Relaxed structures: P63/mmc GaSe(0001) on F-43m AlP(111)A

4 cells of GaSe(0001) on 4 of AlP(111)A, with [2-1-10] along [10-1]; the film is strained by +2.8% and +2.8% in the plane and −1.4% along its normal. The learned potential PET-MAD placed the film on the substrate, for up to three pairs of terminations. DFT then relaxed up to 6 Å on each side of the interface, with the rest of the substrate held and the rest of the film rigid, and the same atoms of each slab alone.

The interface (28 Al, 24 Ga, 28 P and 24 Se atoms), relaxed in r2SCAN+rVV10:
104
Lattice="7.7267 0 0 3.8633 6.6915 0 0 0 57.6" pbc="T T F"
Al 1.931 1.122 7.136
P 9.656 5.578 7.865
P 3.769 2.178 8.035
P 7.817 2.179 8.03
P 5.795 5.691 8.031
Al 5.792 3.353 8.554
Al 9.657 3.514 8.91
Al 7.87 6.611 8.911
Al 11.445 6.611 8.908
P 5.795 3.346 11.023
P 9.659 3.352 11.249
P 7.732 6.688 11.249
P 11.585 6.688 11.248
Al 1.932 1.115 11.973
Al 5.795 1.115 11.973
Al 3.863 4.461 11.973
Al 7.727 4.461 11.973
P 1.932 1.115 14.338
P 5.795 1.115 14.338
P 3.863 4.461 14.338
P 7.727 4.461 14.338
Al 3.863 2.231 15.127
Al 7.727 2.231 15.127
Al 5.795 5.576 15.127
Al 9.658 5.576 15.127
P 3.863 2.231 17.493
P 7.727 2.231 17.493
P 5.795 5.576 17.493
P 9.658 5.576 17.493
Al 0 0 18.282
Al 3.863 0 18.282
Al 1.932 3.346 18.282
Al 5.795 3.346 18.282
P 0 0 20.647
P 3.863 0 20.647
P 1.932 3.346 20.647
P 5.795 3.346 20.647
Al 1.932 1.115 21.436
Al 5.795 1.115 21.436
Al 3.863 4.461 21.436
Al 7.727 4.461 21.436
P 1.922 1.107 23.802
P 5.802 1.106 23.802
P 3.862 4.467 23.802
P 7.726 4.458 23.814
Al 3.862 2.227 24.537
Al 7.725 2.219 24.641
Al 5.787 5.576 24.641
Al 9.664 5.576 24.643
P 3.861 2.224 26.945
P 7.726 2.017 27.009
P 5.615 5.674 27.01
P 9.839 5.676 27.011
Al 5.915 3.41 27.245
Al 9.533 3.412 27.244
Al 7.726 6.543 27.244
Se 3.862 6.686 29.825
Se 3.862 0 30.017
Se 1.935 3.338 30.017
Se 5.79 3.339 30.018
Ga 1.853 1.065 31.069
Ga 5.872 1.065 31.07
Ga 3.862 4.546 31.07
Ga 7.726 4.456 31.095
Ga 1.927 1.108 33.51
Ga 5.8 1.107 33.51
Ga 3.863 4.462 33.511
Ga 7.727 4.456 33.531
Se 1.931 3.341 34.623
Se 5.795 3.341 34.623
Se 3.863 6.686 34.623
Se 7.726 6.686 34.623
Se 1.929 1.112 37.857
Se 5.792 1.112 37.857
Se 3.861 4.458 37.857
Se 7.724 4.458 37.857
Ga 5.792 3.342 38.973
Ga 9.656 3.342 38.973
Ga 7.724 6.688 38.973
Ga 11.587 6.688 38.973
Ga 1.929 3.341 41.411
Ga 5.793 3.341 41.411
Ga 3.861 6.687 41.411
Ga 7.724 6.687 41.411
Se 1.929 1.111 42.527
Se 5.793 1.111 42.527
Se 3.861 4.457 42.527
Se 7.724 4.457 42.527
Se 1.93 3.341 45.761
Se 5.793 3.341 45.761
Se 3.862 6.686 45.761
Se 7.725 6.686 45.761
Ga 1.931 1.11 46.877
Ga 5.795 1.11 46.877
Ga 3.863 4.456 46.877
Ga 7.726 4.456 46.877
Ga 1.928 1.107 49.322
Ga 5.791 1.107 49.322
Ga 3.86 4.453 49.322
Ga 7.723 4.453 49.322
Se 1.929 3.337 50.44
Se 5.793 3.337 50.44
Se 3.861 6.683 50.44
Se 7.724 6.683 50.44

The strained slab of P63/mmc GaSe(0001) alone (24 Ga and 24 Se atoms), relaxed in r2SCAN+rVV10:
48
Lattice="7.7267 0 0 3.8633 6.6915 0 0 0 33.6" pbc="T T F"
Se 1.929 3.341 6.555
Se 5.793 3.339 6.555
Se 3.861 6.686 6.553
Se 7.725 6.685 6.554
Ga 1.929 1.109 7.671
Ga 5.793 1.108 7.672
Ga 3.861 4.455 7.671
Ga 7.724 4.454 7.672
Ga 1.928 1.109 10.114
Ga 5.791 1.109 10.115
Ga 3.859 4.455 10.114
Ga 7.722 4.455 10.116
Se 1.928 3.34 11.23
Se 5.792 3.34 11.23
Se 3.86 6.686 11.23
Se 7.723 6.686 11.23
Se 1.926 1.111 14.464
Se 5.789 1.111 14.464
Se 3.858 4.457 14.464
Se 7.721 4.457 14.464
Ga 5.789 3.341 15.581
Ga 9.652 3.341 15.581
Ga 7.721 6.687 15.581
Ga 11.584 6.687 15.581
Ga 5.79 3.34 18.018
Ga 9.653 3.34 18.018
Ga 7.721 6.686 18.018
Ga 11.585 6.686 18.018
Se 1.926 1.11 19.134
Se 5.789 1.11 19.134
Se 3.858 4.456 19.134
Se 7.721 4.456 19.134
Se 5.79 3.34 22.368
Se 9.654 3.34 22.368
Se 7.722 6.685 22.368
Se 11.585 6.685 22.368
Ga 1.928 1.109 23.484
Ga 5.791 1.109 23.484
Ga 3.86 4.455 23.484
Ga 7.723 4.455 23.484
Ga 1.925 1.106 25.93
Ga 5.788 1.106 25.93
Ga 3.857 4.452 25.93
Ga 7.72 4.452 25.93
Se 1.926 3.336 27.047
Se 5.789 3.336 27.047
Se 3.858 6.682 27.047
Se 7.721 6.682 27.047

The interface (28 Al, 24 Ga, 28 P and 24 Se atoms), relaxed in r2SCAN+rVV10:
104
Lattice="7.7267 0 0 3.8633 6.6915 0 0 0 60.48" pbc="T T F"
P 3.901 2.259 7.889
P 7.685 2.257 7.888
P 5.793 5.533 7.887
Al 5.794 3.351 8.848
Al 0.399 0.234 8.881
Al 3.464 0.234 8.881
Al 1.93 2.893 8.881
P 5.795 3.35 11.226
P 9.658 3.374 11.199
P 7.748 6.683 11.201
P 11.57 6.683 11.198
Al 1.931 1.119 11.994
Al 5.796 1.139 11.987
Al 3.88 4.456 11.987
Al 7.71 4.455 11.987
P 1.932 1.115 14.36
P 5.795 1.115 14.36
P 3.863 4.461 14.36
P 7.727 4.461 14.36
Al 3.863 2.231 15.149
Al 7.727 2.231 15.149
Al 5.795 5.576 15.149
Al 9.658 5.576 15.149
P 3.863 2.231 17.515
P 7.727 2.231 17.515
P 5.795 5.576 17.515
P 9.658 5.576 17.515
Al 0 0 18.303
Al 3.863 0 18.303
Al 1.932 3.346 18.303
Al 5.795 3.346 18.303
P 0 0 20.669
P 3.863 0 20.669
P 1.932 3.346 20.669
P 5.795 3.346 20.669
Al 1.932 1.115 21.458
Al 5.795 1.115 21.458
Al 3.863 4.461 21.458
Al 7.727 4.461 21.458
P 1.87 1.141 23.839
P 5.853 1.141 23.839
P 7.724 4.385 23.839
P 3.862 4.451 23.794
Al 3.861 2.201 24.512
Al 5.809 5.577 24.512
Al 9.641 5.576 24.511
Al 7.724 2.222 24.922
P 3.859 2.224 26.851
P 5.779 5.551 26.853
P 9.667 5.552 26.852
Al 7.723 6.672 27.083
P 7.723 2.213 27.511
Al 2.157 3.459 27.937
Al 5.561 3.458 27.938
Al 3.86 6.405 27.941
P 3.859 4.437 29.393
Se 1.868 3.17 32.117
Se 5.788 3.169 32.122
Se 7.691 6.531 32.074
Se 3.827 6.575 32.135
Ga 3.827 2.073 33.199
Ga 5.757 5.415 33.2
Ga 9.624 5.415 33.2
Ga 7.692 2.077 33.277
Ga 3.827 2.068 35.647
Ga 5.761 5.416 35.647
Ga 9.621 5.416 35.647
Ga 7.692 2.072 35.683
Se 1.896 3.186 36.765
Se 5.76 3.186 36.765
Se 3.828 6.532 36.765
Se 7.691 6.532 36.765
Se 3.826 2.069 39.999
Se 7.689 2.069 39.999
Se 5.757 5.414 39.999
Se 9.62 5.414 39.999
Ga 1.894 3.184 41.115
Ga 5.757 3.184 41.115
Ga 3.825 6.53 41.115
Ga 7.689 6.53 41.115
Ga 1.894 3.185 43.553
Ga 5.757 3.185 43.553
Ga 3.826 6.531 43.553
Ga 7.689 6.531 43.553
Se 3.826 2.07 44.669
Se 7.689 2.07 44.669
Se 5.757 5.416 44.669
Se 9.621 5.416 44.669
Se 1.895 3.186 47.903
Se 5.758 3.186 47.903
Se 3.826 6.532 47.903
Se 7.69 6.532 47.903
Ga 3.828 2.07 49.019
Ga 7.691 2.07 49.019
Ga 5.759 5.416 49.019
Ga 9.623 5.416 49.019
Ga 3.824 2.074 51.464
Ga 7.688 2.074 51.464
Ga 5.756 5.42 51.464
Ga 9.619 5.42 51.464
Se 1.894 3.19 52.582
Se 5.757 3.19 52.582
Se 3.826 6.535 52.582
Se 7.689 6.535 52.582
